Relaxed structures from a DFT study of rutile TiO2 with 1 Al for Ti and 1 interstitial H in 8 formula units; lowest arrangement found, (110) film clamped to the lattice of MoO2

They can include metastable forms, forms that only their symmetry keeps from distorting, and reference structures, such as a clean host or a free molecule. Many lattices were held, and may come from another functional. Learned potentials proposed many of the starting structures, and made any amorphous part.

A crystal, started in the rutile structure (1 Al, 1 H, 16 O and 7 Ti atoms), loosely relaxed in PBEsol while clamped as a (110) film:
25
Lattice="4.742 4.6267 0.0014 4.8749 -4.7462 -0.0052 -4.8109 0.0513 -5.5448" pbc="T T T"
Ti 0.202 -4.506 -5.514
O -1.47 -1.454 -5.52
O 3.264 -1.401 -5.453
Ti 0.032 -0.229 -5.494
O 1.543 1.251 -5.519
O -3.22 1.404 -5.458
H 2.603 -0.664 -5.445
Ti 2.285 2.31 -4.182
O 0.88 3.631 -4.151
Al 2.611 -2.577 -4.091
O 0.924 -1.003 -4.102
O 3.953 0.823 -4.115
O -0.875 0.905 -4.139
O 1.593 -3.399 -2.777
O 3.368 -1.537 -2.754
Ti 4.81 -0.253 -2.761
Ti -0.083 -0.076 -2.752
O 1.522 1.294 -2.717
O 3.285 3.175 -2.731
Ti 2.242 -2.349 -1.441
O 5.749 -1.083 -1.353
O 3.948 0.837 -1.354
Ti 2.558 2.037 -1.417
O 4.017 -3.846 -1.343
O 0.915 -1.02 -1.33

A crystal, started in the rutile structure (1 Al, 1 H, 16 O and 7 Ti atoms), loosely relaxed in PBEsol while clamped as a (110) film:
25
Lattice="4.7196 4.6219 0.0017 4.8749 -4.7462 -0.0052 -4.7997 0.0537 -5.545" pbc="T T T"
O -1.486 -1.372 -5.539
Ti -0.105 0.035 -5.496
Ti -4.579 0.172 -5.525
O 1.515 1.304 -5.535
O -3.225 1.445 -5.474
O 3.22 -1.302 -5.442
H 2.641 -0.51 -5.284
O 0.897 -0.953 -4.169
O 3.913 0.903 -4.18
Ti 2.221 2.409 -4.209
Al 2.567 -2.488 -4.112
O -0.909 0.969 -4.128
O 0.838 3.708 -4.135
O 1.577 -3.327 -2.78
O 3.337 -1.448 -2.775
Ti 0.039 -0.182 -2.757
Ti 4.662 0.031 -2.759
O 1.458 1.365 -2.754
O 3.229 3.233 -2.743
Ti 2.599 -2.552 -1.451
O 4.012 -3.802 -1.36
O 5.695 -1.022 -1.378
O 3.886 0.938 -1.362
Ti 2.131 2.431 -1.434
O 0.91 -0.975 -1.342

A crystal, started in the rutile structure (1 Al, 1 H, 16 O and 7 Ti atoms), relaxed in PBEsol while clamped as a (110) film:
25
Lattice="4.7213 4.6346 0.0028 4.8749 -4.7462 -0.0052 -4.8006 0.0473 -5.5455" pbc="T T T"
Ti 0.256 -4.563 -5.485
O -1.491 -1.423 -5.497
H 2.582 -0.613 -5.474
O 1.506 1.28 -5.492
O 3.227 -1.363 -5.425
Ti -0.009 -0.16 -5.449
O -3.261 1.439 -5.423
Ti 2.49 2.132 -4.159
Al 2.536 -2.499 -4.058
O 0.881 -0.963 -4.074
O 3.899 0.861 -4.09
O -0.931 0.955 -4.115
O 0.832 3.679 -4.122
O 1.554 -3.36 -2.74
O 3.331 -1.501 -2.716
Ti 4.853 -0.269 -2.722
Ti -0.149 0.003 -2.716
O 1.482 1.334 -2.696
O 3.24 3.213 -2.699
Ti 2.225 -2.307 -1.405
Ti 2.517 2.071 -1.384
O 3.987 -3.832 -1.29
O 5.72 -1.053 -1.302
O 0.888 -0.983 -1.315
O 3.896 0.871 -1.332

A crystal, started in the rutile structure (1 Al, 1 H, 16 O and 7 Ti atoms), relaxed in r2SCAN+rVV10 while clamped as a (110) film:
25
Lattice="4.717 4.6092 0.0013 4.8768 -4.7534 -0.0047 -4.7983 0.0654 -5.5596" pbc="T T T"
Ti 0.252 -4.551 -5.495
O -1.497 -1.405 -5.516
H 2.598 -0.639 -5.461
Ti 0.003 -0.152 -5.463
O 1.501 1.279 -5.511
O 3.232 -1.379 -5.43
O -3.252 1.443 -5.433
Ti 2.485 2.132 -4.172
Al 2.559 -2.529 -4.067
O 0.87 -0.962 -4.089
O 3.896 0.855 -4.106
O -0.926 0.96 -4.125
O 0.825 3.669 -4.132
O 1.562 -3.361 -2.755
O 3.322 -1.507 -2.736
Ti 4.855 -0.279 -2.728
Ti -0.142 0.008 -2.722
O 1.482 1.32 -2.706
O 3.231 3.203 -2.708
Ti 2.225 -2.301 -1.413
Ti 2.511 2.06 -1.386
O 3.992 -3.833 -1.293
O 5.712 -1.077 -1.311
O 0.882 -0.985 -1.318
O 3.894 0.864 -1.338

A crystal, started in the rutile structure (1 Al, 1 H, 16 O and 7 Ti atoms), relaxed in LDA while clamped as a (110) film:
25
Lattice="4.6641 4.5771 0.0049 4.8662 -4.7063 -0.0047 -4.766 0.0583 -5.516" pbc="T T T"
Ti 0.264 -4.535 -5.456
O -1.478 -1.396 -5.471
H 2.554 -0.582 -5.457
O 1.5 1.244 -5.462
O 3.202 -1.335 -5.397
Ti 0.004 -0.144 -5.419
O -3.246 1.421 -5.393
O 3.872 0.849 -4.062
O -0.927 0.956 -4.095
Ti 2.469 2.109 -4.127
O 0.806 3.622 -4.101
Al 2.519 -2.465 -4.036
O 0.879 -0.967 -4.049
O 1.561 -3.343 -2.725
O 3.313 -1.482 -2.701
Ti 4.847 -0.26 -2.704
Ti -0.135 0.017 -2.704
O 1.463 1.305 -2.681
O 3.197 3.179 -2.682
Ti 2.237 -2.28 -1.392
Ti 2.488 2.044 -1.366
O 3.977 -3.794 -1.283
O 5.687 -1.069 -1.29
O 0.881 -0.987 -1.31
O 3.87 0.858 -1.322
